Relaxed structures from a DFT study of Mg on Ti's site at the prismatic ⟨a⟩ edge dislocation in Ti (P63/mmc)

They can include metastable forms and reference structures, such as a clean host or a free molecule. Learned potentials proposed many of the starting structures, and made any amorphous part.

The defect in the dipole's cell (MgTi647), relaxed in PBEsol with the first 420 atoms held:
648
Lattice="39.0903 0 0 1.3669 30.2865 0 0 0 9.1859" pbc="T T T"
Ti 23.411 1.481 0.001
Ti 20.424 1.571 0.001
Ti 17.387 1.731 0.001
Ti 5.351 1.794 0.001
Ti 8.366 1.8 0.001
Ti 11.387 1.804 0.001
Ti 14.396 1.802 0.001
Ti 24.913 3.932 0.001
Ti 27.893 3.876 0.001
Ti 21.937 4.013 0.001
Ti 0.764 4.079 0.001
Ti 18.945 4.115 0.001
Ti 3.854 4.269 0.001
Ti 6.862 4.295 0.001
Ti 9.87 4.295 0.001
Ti 12.877 4.305 0.001
Ti 15.878 4.289 0.001
Ti 26.432 6.398 0.001
Ti 29.382 6.362 0.001
Ti 32.337 6.375 0.001
Ti 35.302 6.436 0.001
Ti 23.477 6.478 0.001
Ti 38.282 6.525 0.001
Ti 2.228 6.642 0.002
Ti 20.506 6.574 0.001
Ti 17.483 6.685 0.001
Ti 5.391 6.898 0.001
Ti 8.375 6.884 0.002
Ti 11.351 6.891 0.001
Ti 14.333 6.92 0.001
Ti 27.943 8.894 0.002
Ti 30.827 8.877 0.002
Ti 33.71 8.913 0.002
Ti 25.071 8.961 0.001
Ti 36.578 9 0.001
Ti 22.211 9.059 0.001
Ti 39.423 9.109 0.001
Ti 19.377 9.171 0.001
Ti 3.113 9.296 0.001
Ti 16.602 9.344 0.001
Ti 5.839 9.607 0.001
Ti 8.523 9.632 0
Ti 11.192 9.638 0.001
Ti 13.875 9.627 0
Ti 29.385 11.42 0.002
Ti 32.224 11.43 0.001
Ti 26.554 11.479 0.002
Ti 35.054 11.508 0.001
Ti 23.729 11.575 0.001
Ti 37.869 11.627 0.001
Ti 20.923 11.703 0.001
Ti 1.561 11.802 0.001
Ti 18.141 11.864 0.001
Ti 4.327 12.024 0.001
Ti 15.372 12.058 0
Ti 7.117 12.158 0
Ti 9.85 12.176 0
Ti 12.583 12.172 0
Ti 27.993 14.013 0.002
Ti 25.189 14.102 0.001
Ti 22.401 14.231 0.001
Ti 19.621 14.385 0.001
Ti 2.85 14.49 0
Ti 16.836 14.532 0
Ti 5.649 14.619 0
Ti 14.035 14.642 0
Ti 8.451 14.713 0
Ti 11.234 14.721 0
Ti 26.632 16.627 0.002
Ti 23.858 16.759 0.001
Ti 21.082 16.904 0.001
Ti 18.288 17.035 0.001
Ti 15.478 17.134 0
Ti 7.008 17.199 0
Ti 12.66 17.216 0
Ti 9.834 17.254 0
Ti 22.557 19.407 0.001
Ti 19.756 19.527 0.001
Ti 16.933 19.626 0.001
Ti 8.393 19.742 0
Ti 14.098 19.705 0
Ti 11.25 19.751 0
Ti 24.06 21.888 0.001
Ti 21.252 21.999 0.001
Ti 18.423 22.095 0.001
Ti 9.806 22.24 0
Ti 12.693 22.23 0
Ti 15.567 22.177 0
Ti 23.085 24.453 0.001
Ti 17.145 24.63 0.001
Ti 20.098 24.551 0.001
Ti 8.299 24.703 0.001
Ti 11.252 24.716 0.001
Ti 14.201 24.69 0
Ti 21.702 26.948 0.001
Ti 15.732 27.129 0.001
Ti 18.709 27.059 0.001
Ti 9.754 27.17 0.001
Ti 12.748 27.167 0.001
Ti 23.264 29.322 0.001
Ti 20.234 29.476 0.001
Ti 8.236 29.614 0.001
Ti 11.249 29.623 0.001
Ti 14.257 29.614 0.001
Ti 17.243 29.571 0.001
Ti 21.884 0.766 2.297
Ti 18.854 0.921 2.297
Ti 6.856 1.041 2.298
Ti 9.875 1.048 2.298
Ti 12.889 1.037 2.298
Ti 15.872 0.995 2.297
Ti 26.385 3.129 2.298
Ti 23.403 3.187 2.298
Ti 20.412 3.292 2.297
Ti 2.346 3.454 2.298
Ti 5.339 3.489 2.298
Ti 8.357 3.471 2.298
Ti 11.383 3.473 2.298
Ti 14.395 3.491 2.297
Ti 17.376 3.454 2.297
Ti 24.949 5.619 2.298
Ti 27.9 5.572 2.298
Ti 30.854 5.567 2.298
Ti 33.814 5.604 2.298
Ti 22 5.694 2.297
Ti 36.776 5.669 2.298
Ti 0.678 5.772 2.298
Ti 19.022 5.796 2.297
Ti 3.771 5.925 2.298
Ti 6.843 5.861 2.298
Ti 9.865 5.852 2.298
Ti 12.887 5.869 2.298
Ti 15.95 5.94 2.297
Ti 29.377 8.042 2.298
Ti 23.627 8.146 2.298
Ti 26.494 8.072 2.298
Ti 32.266 8.056 2.298
Ti 35.148 8.111 2.298
Ti 20.787 8.239 2.297
Ti 38.002 8.199 2.298
Ti 1.756 8.311 2.298
Ti 7.156 8.42 2.299
Ti 9.861 8.409 2.297
Ti 12.566 8.43 2.298
Ti 17.958 8.35 2.297
Ti 4.507 8.522 2.297
Ti 15.214 8.545 2.297
Ti 27.948 10.547 2.298
Ti 30.805 10.533 2.298
Ti 25.107 10.613 2.298
Ti 33.66 10.571 2.298
Ti 22.278 10.708 2.297
Ti 36.501 10.655 2.298
Ti 19.467 10.822 2.297
Ti 39.325 10.765 2.298
Ti 3.027 10.933 2.298
Ti 8.491 11.031 2.296
Ti 11.216 11.036 2.297
Ti 16.682 10.976 2.297
Ti 5.783 11.106 2.297
Ti 13.925 11.126 2.296
Ti 29.373 13.038 2.298
Ti 26.55 13.103 2.298
Ti 32.21 13.051 2.298
Ti 23.738 13.198 2.298
Ti 20.94 13.322 2.297
Ti 1.539 13.408 2.297
Ti 18.159 13.468 2.297
Ti 4.312 13.583 2.297
Ti 15.382 13.616 2.296
Ti 7.101 13.678 2.296
Ti 9.845 13.676 2.296
Ti 12.59 13.691 2.296
Ti 25.184 15.696 2.298
Ti 22.398 15.835 2.297
Ti 19.62 15.993 2.297
Ti 16.836 16.133 2.297
Ti 5.642 16.208 2.297
Ti 14.029 16.231 2.296
Ti 8.444 16.283 2.297
Ti 11.225 16.29 2.296
Ti 23.875 18.347 2.297
Ti 21.103 18.517 2.297
Ti 18.306 18.656 2.297
Ti 6.988 18.82 2.297
Ti 12.653 18.835 2.297
Ti 15.484 18.76 2.297
Ti 9.82 18.866 2.297
Ti 22.653 21.05 2.297
Ti 19.839 21.173 2.297
Ti 16.987 21.277 2.297
Ti 8.358 21.395 2.297
Ti 11.242 21.402 2.297
Ti 14.12 21.357 2.297
Ti 21.61 23.662 2.297
Ti 15.668 23.847 2.297
Ti 18.626 23.76 2.297
Ti 9.772 23.919 2.297
Ti 12.721 23.905 2.297
Ti 23.175 26.125 2.297
Ti 20.179 26.227 2.297
Ti 17.201 26.312 2.297
Ti 8.265 26.399 2.297
Ti 11.247 26.414 2.297
Ti 14.226 26.38 2.297
Ti 21.695 28.668 2.297
Ti 15.731 28.833 2.297
Ti 18.706 28.764 2.297
Ti 9.744 28.885 2.297
Ti 12.745 28.879 2.297
Ti 23.411 1.481 4.594
Ti 20.424 1.571 4.594
Ti 17.387 1.73 4.594
Ti 5.351 1.794 4.594
Ti 8.366 1.8 4.594
Ti 11.387 1.803 4.594
Ti 14.396 1.802 4.594
Ti 24.913 3.932 4.594
Ti 27.893 3.875 4.594
Ti 21.937 4.013 4.594
Ti 0.764 4.079 4.594
Ti 18.945 4.115 4.594
Ti 3.854 4.269 4.594
Ti 6.862 4.295 4.594
Ti 9.87 4.295 4.594
Ti 12.877 4.305 4.594
Ti 15.878 4.289 4.594
Ti 26.432 6.398 4.594
Ti 29.382 6.362 4.594
Ti 32.337 6.375 4.594
Ti 35.302 6.436 4.594
Ti 23.477 6.478 4.594
Ti 38.282 6.525 4.594
Ti 2.228 6.642 4.595
Ti 20.506 6.574 4.594
Ti 17.483 6.685 4.594
Ti 5.39 6.898 4.594
Ti 8.375 6.884 4.595
Ti 11.351 6.89 4.594
Ti 14.332 6.92 4.594
Ti 27.943 8.894 4.594
Ti 30.827 8.877 4.595
Ti 33.71 8.913 4.595
Ti 25.071 8.961 4.594
Ti 36.578 9 4.594
Ti 22.211 9.059 4.594
Ti 39.423 9.109 4.594
Ti 19.377 9.171 4.594
Ti 3.113 9.296 4.594
Ti 16.602 9.344 4.594
Ti 5.839 9.607 4.594
Ti 8.523 9.632 4.593
Ti 11.192 9.638 4.594
Ti 13.875 9.628 4.593
Ti 29.385 11.419 4.595
Ti 32.224 11.43 4.594
Ti 26.554 11.479 4.594
Ti 35.054 11.508 4.594
Ti 23.729 11.575 4.594
Ti 37.869 11.626 4.594
Ti 20.923 11.703 4.594
Ti 1.561 11.802 4.594
Ti 18.142 11.864 4.594
Ti 4.327 12.024 4.593
Ti 15.372 12.058 4.593
Ti 7.117 12.158 4.593
Ti 9.85 12.176 4.593
Ti 12.583 12.172 4.593
Ti 27.993 14.013 4.594
Ti 25.189 14.102 4.594
Ti 22.401 14.23 4.594
Ti 19.621 14.385 4.594
Ti 2.85 14.49 4.593
Ti 16.836 14.532 4.593
Ti 5.649 14.619 4.593
Ti 14.035 14.642 4.593
Ti 8.451 14.714 4.593
Ti 11.234 14.721 4.593
Ti 26.632 16.627 4.595
Ti 23.858 16.759 4.594
Ti 21.082 16.904 4.594
Ti 18.288 17.035 4.594
Ti 15.478 17.134 4.593
Ti 7.008 17.199 4.593
Ti 12.66 17.216 4.593
Ti 9.834 17.254 4.593
Ti 22.557 19.407 4.594
Ti 19.756 19.527 4.594
Ti 16.933 19.626 4.593
Ti 8.393 19.742 4.593
Ti 14.098 19.705 4.593
Ti 11.25 19.751 4.593
Ti 24.06 21.888 4.594
Ti 21.252 21.999 4.594
Ti 18.423 22.095 4.593
Ti 9.806 22.24 4.593
Ti 12.693 22.23 4.593
Ti 15.567 22.177 4.593
Ti 23.085 24.453 4.594
Ti 17.145 24.63 4.593
Ti 20.098 24.551 4.594
Ti 8.299 24.703 4.593
Ti 11.252 24.716 4.593
Ti 14.201 24.69 4.593
Ti 21.702 26.948 4.594
Ti 15.732 27.129 4.594
Ti 18.709 27.059 4.594
Ti 9.754 27.17 4.594
Ti 12.748 27.167 4.594
Ti 23.264 29.322 4.594
Ti 20.234 29.476 4.594
Ti 8.236 29.614 4.594
Ti 11.249 29.623 4.594
Ti 14.257 29.615 4.594
Ti 17.243 29.571 4.594
Ti 21.884 0.766 6.89
Ti 18.854 0.92 6.89
Ti 6.856 1.041 6.891
Ti 9.875 1.048 6.891
Ti 12.889 1.037 6.89
Ti 15.872 0.995 6.89
Ti 26.385 3.129 6.891
Ti 23.403 3.187 6.89
Ti 20.412 3.292 6.89
Ti 2.346 3.454 6.891
Ti 5.339 3.489 6.891
Ti 8.357 3.471 6.891
Ti 11.383 3.473 6.891
Ti 14.395 3.491 6.89
Ti 17.376 3.454 6.89
Ti 24.949 5.619 6.891
Ti 27.901 5.572 6.891
Ti 30.854 5.567 6.891
Ti 33.814 5.604 6.891
Ti 22 5.694 6.89
Ti 36.776 5.669 6.891
Ti 0.678 5.773 6.891
Ti 19.022 5.796 6.89
Ti 3.771 5.925 6.891
Ti 6.843 5.861 6.89
Ti 9.865 5.852 6.891
Ti 12.887 5.869 6.891
Ti 15.95 5.94 6.89
Ti 29.377 8.042 6.891
Ti 23.627 8.146 6.891
Ti 26.494 8.072 6.891
Ti 32.266 8.056 6.891
Ti 35.148 8.111 6.891
Ti 20.787 8.239 6.89
Ti 38.002 8.199 6.891
Ti 1.756 8.311 6.891
Ti 7.156 8.42 6.893
Ti 9.861 8.409 6.89
Ti 12.566 8.43 6.89
Ti 17.958 8.35 6.89
Ti 4.507 8.522 6.89
Ti 15.214 8.545 6.89
Ti 27.948 10.547 6.891
Ti 30.805 10.533 6.891
Ti 25.107 10.613 6.891
Ti 33.66 10.571 6.891
Ti 22.278 10.708 6.89
Ti 36.501 10.655 6.891
Ti 19.467 10.822 6.89
Ti 39.325 10.765 6.891
Ti 3.027 10.933 6.891
Ti 8.491 11.031 6.889
Ti 11.216 11.037 6.89
Ti 16.682 10.977 6.89
Ti 5.783 11.106 6.89
Ti 13.925 11.126 6.889
Ti 29.373 13.038 6.891
Ti 26.55 13.103 6.891
Ti 32.21 13.051 6.891
Ti 23.738 13.198 6.891
Ti 20.94 13.322 6.89
Ti 1.539 13.408 6.89
Ti 18.159 13.468 6.89
Ti 4.312 13.583 6.89
Ti 15.382 13.616 6.889
Ti 7.101 13.678 6.889
Ti 9.845 13.676 6.89
Ti 12.59 13.691 6.889
Ti 25.184 15.696 6.891
Ti 22.398 15.835 6.89
Ti 19.62 15.993 6.89
Ti 16.835 16.133 6.89
Ti 5.642 16.209 6.89
Ti 14.029 16.231 6.89
Ti 8.444 16.283 6.89
Ti 11.226 16.29 6.89
Ti 23.875 18.347 6.89
Ti 21.103 18.517 6.89
Ti 18.306 18.656 6.89
Ti 6.988 18.82 6.89
Ti 12.653 18.835 6.89
Ti 15.484 18.76 6.89
Ti 9.82 18.866 6.89
Ti 22.653 21.05 6.89
Ti 19.839 21.173 6.89
Ti 16.987 21.277 6.89
Ti 8.358 21.395 6.89
Ti 11.242 21.402 6.89
Ti 14.12 21.357 6.89
Ti 21.61 23.662 6.89
Ti 15.668 23.847 6.89
Ti 18.626 23.76 6.89
Ti 9.772 23.919 6.89
Ti 12.721 23.905 6.89
Ti 23.175 26.124 6.89
Ti 20.179 26.227 6.89
Ti 17.201 26.312 6.89
Ti 8.265 26.399 6.89
Ti 11.247 26.414 6.89
Ti 14.226 26.38 6.89
Ti 21.695 28.668 6.89
Ti 15.731 28.832 6.89
Ti 18.706 28.764 6.89
Ti 9.744 28.885 6.89
Ti 12.745 28.879 6.89
Ti 26.389 1.421 0.001
Ti 29.386 1.388 0.001
Ti 32.386 1.406 0.001
Ti 35.375 1.466 0.001
Ti 38.378 1.552 0.001
Ti 2.35 1.722 0.001
Ti 30.875 3.867 0.001
Ti 33.861 3.91 0.002
Ti 36.848 3.979 0.001
Ti 30.787 13.966 0.002
Ti 33.585 14.028 0.001
Ti 36.387 14.138 0.001
Ti 39.163 14.309 0.001
Ti 29.408 16.567 0.002
Ti 32.136 16.561 0.002
Ti 34.926 16.643 0.001
Ti 37.696 16.813 0.001
Ti 1.384 16.984 0.001
Ti 4.19 17.103 0
Ti 28.064 19.147 0.002
Ti 33.455 19.114 0.002
Ti 30.763 19.223 0.002
Ti 25.327 19.261 0.001
Ti 36.215 19.285 0.001
Ti 38.986 19.462 0
Ti 2.71 19.588 0.001
Ti 5.546 19.679 0
Ti 34.714 21.649 0
Ti 26.777 21.735 0
Ti 32.115 21.849 0.001
Ti 29.414 21.852 0
Ti 37.442 21.92 0
Ti 1.201 22.049 0.001
Ti 4.045 22.14 0
Ti 6.919 22.209 0
Ti 26.196 24.339 0.001
Mg 35.432 24.317 0.002
Ti 29.239 24.415 0.001
Ti 32.293 24.43 0.001
Ti 2.401 24.586 0.001
Ti 5.351 24.655 0.001
Ti 24.737 26.791 0.001
Ti 27.728 26.786 0.001
Ti 30.758 26.797 0.001
Ti 33.753 26.782 0.001
Ti 36.856 26.844 -0.001
Ti 39.879 26.962 0.001
Ti 3.779 27.08 0.001
Ti 6.766 27.14 0.001
Ti 29.237 29.227 0.001
Ti 32.265 29.235 0.001
Ti 35.283 29.24 0.001
Ti 26.246 29.258 0.001
Ti 38.273 29.326 0.001
Ti 2.243 29.485 0.001
Ti 5.244 29.575 0.001
Ti 24.876 0.684 2.297
Ti 27.872 0.657 2.296
Ti 30.892 0.66 2.3
Ti 33.896 0.684 2.295
Ti 36.901 0.773 2.299
Ti 0.868 0.937 2.298
Ti 3.864 1.005 2.297
Ti 29.378 3.106 2.297
Ti 32.377 3.125 2.297
Ti 35.366 3.178 2.299
Ti 38.373 3.284 2.297
Ti 35.033 13.136 2.298
Ti 37.845 13.247 2.298
Ti 30.777 15.538 2.299
Ti 27.978 15.593 2.299
Ti 33.583 15.616 2.297
Ti 36.382 15.737 2.298
Ti 39.163 15.907 2.297
Ti 2.843 16.089 2.297
Ti 29.404 18.081 2.299
Ti 32.128 18.084 2.301
Ti 26.637 18.167 2.299
Ti 34.909 18.195 2.296
Ti 37.674 18.406 2.301
Ti 1.354 18.601 2.297
Ti 4.16 18.73 2.296
Ti 28.109 20.613 2.298
Ti 30.762 20.634 2.299
Ti 33.416 20.62 2.305
Ti 25.404 20.859 2.297
Ti 36.134 20.905 2.306
Ti 38.882 21.124 2.293
Ti 2.62 21.239 2.296
Ti 5.482 21.333 2.296
Ti 27.785 23.341 2.299
Ti 33.689 23.332 2.321
Ti 30.763 23.39 2.289
Ti 24.648 23.552 2.299
Ti 39.977 23.726 2.296
Ti 3.862 23.811 2.296
Ti 6.82 23.885 2.297
Ti 26.245 25.972 2.296
Ti 29.245 25.974 2.298
Ti 32.264 25.986 2.313
Ti 35.262 26.021 2.317
Ti 38.379 26.166 2.306
Ti 2.304 26.272 2.303
Ti 5.282 26.346 2.296
Ti 24.735 28.515 2.297
Ti 27.731 28.47 2.299
Ti 30.748 28.481 2.295
Ti 33.771 28.477 2.294
Ti 36.791 28.533 2.311
Ti 39.856 28.703 2.294
Ti 3.766 28.791 2.297
Ti 6.75 28.849 2.298
Ti 36.98 23.583 2.369
Ti 26.389 1.421 4.594
Ti 29.384 1.389 4.594
Ti 32.389 1.412 4.594
Ti 35.372 1.46 4.595
Ti 38.378 1.553 4.594
Ti 2.351 1.722 4.594
Ti 30.875 3.866 4.594
Ti 33.86 3.911 4.594
Ti 36.849 3.978 4.594
Ti 30.788 13.967 4.595
Ti 33.585 14.03 4.594
Ti 36.386 14.139 4.594
Ti 39.163 14.309 4.594
Ti 29.41 16.568 4.595
Ti 32.14 16.566 4.595
Ti 34.924 16.649 4.594
Ti 37.696 16.812 4.594
Ti 1.383 16.985 4.593
Ti 4.191 17.103 4.593
Ti 28.064 19.148 4.595
Ti 33.467 19.14 4.595
Ti 30.766 19.233 4.595
Ti 25.327 19.261 4.594
Ti 36.206 19.29 4.593
Ti 38.99 19.468 4.594
Ti 2.713 19.587 4.593
Ti 5.547 19.678 4.593
Ti 26.776 21.735 4.592
Ti 34.744 21.737 4.597
Ti 29.415 21.855 4.594
Ti 32.105 21.861 4.593
Ti 37.47 21.908 4.594
Ti 1.207 22.048 4.592
Ti 4.047 22.139 4.593
Ti 6.919 22.209 4.593
Ti 26.2 24.34 4.594
Ti 29.249 24.417 4.594
Ti 32.268 24.423 4.594
Ti 35.317 24.363 4.594
Ti 38.522 24.486 4.595
Ti 2.399 24.582 4.593
Ti 5.349 24.657 4.593
Ti 24.738 26.79 4.594
Ti 27.724 26.785 4.594
Ti 30.745 26.816 4.594
Ti 33.802 26.8 4.593
Ti 36.793 26.771 4.594
Ti 39.866 26.98 4.593
Ti 3.786 27.082 4.594
Ti 6.767 27.139 4.594
Ti 29.239 29.233 4.594
Ti 32.267 29.225 4.594
Ti 26.244 29.26 4.594
Ti 35.268 29.253 4.593
Ti 38.279 29.315 4.594
Ti 2.24 29.482 4.594
Ti 5.244 29.577 4.594
Ti 36.978 23.582 6.822
Ti 24.876 0.684 6.891
Ti 27.872 0.657 6.892
Ti 30.892 0.66 6.889
Ti 33.896 0.683 6.894
Ti 36.902 0.774 6.889
Ti 0.868 0.937 6.89
Ti 3.864 1.005 6.891
Ti 29.378 3.106 6.891
Ti 32.377 3.125 6.892
Ti 35.366 3.179 6.89
Ti 38.373 3.284 6.891
Ti 35.033 13.136 6.891
Ti 37.844 13.247 6.89
Ti 30.778 15.538 6.891
Ti 27.978 15.593 6.891
Ti 33.583 15.616 6.891
Ti 36.382 15.737 6.89
Ti 39.163 15.908 6.89
Ti 2.843 16.089 6.889
Ti 29.404 18.081 6.89
Ti 32.127 18.084 6.888
Ti 26.637 18.167 6.891
Ti 34.91 18.196 6.892
Ti 37.673 18.405 6.887
Ti 1.354 18.6 6.891
Ti 4.16 18.73 6.891
Ti 28.107 20.612 6.892
Ti 30.761 20.634 6.889
Ti 33.415 20.621 6.884
Ti 25.404 20.86 6.889
Ti 36.135 20.903 6.883
Ti 38.883 21.126 6.894
Ti 2.62 21.239 6.89
Ti 5.482 21.333 6.89
Ti 27.787 23.34 6.891
Ti 33.691 23.333 6.868
Ti 30.763 23.39 6.9
Ti 24.648 23.553 6.89
Ti 39.98 23.724 6.891
Ti 3.863 23.811 6.891
Ti 6.821 23.885 6.89
Ti 26.246 25.972 6.892
Ti 29.246 25.974 6.89
Ti 32.263 25.988 6.875
Ti 35.26 26.018 6.872
Ti 38.381 26.168 6.883
Ti 2.304 26.272 6.885
Ti 5.282 26.346 6.891
Ti 24.734 28.515 6.89
Ti 27.731 28.469 6.889
Ti 30.748 28.48 6.893
Ti 33.773 28.477 6.895
Ti 36.789 28.534 6.878
Ti 39.856 28.703 6.894
Ti 3.766 28.791 6.89
Ti 6.75 28.849 6.89
Ti 38.494 24.489 9.185
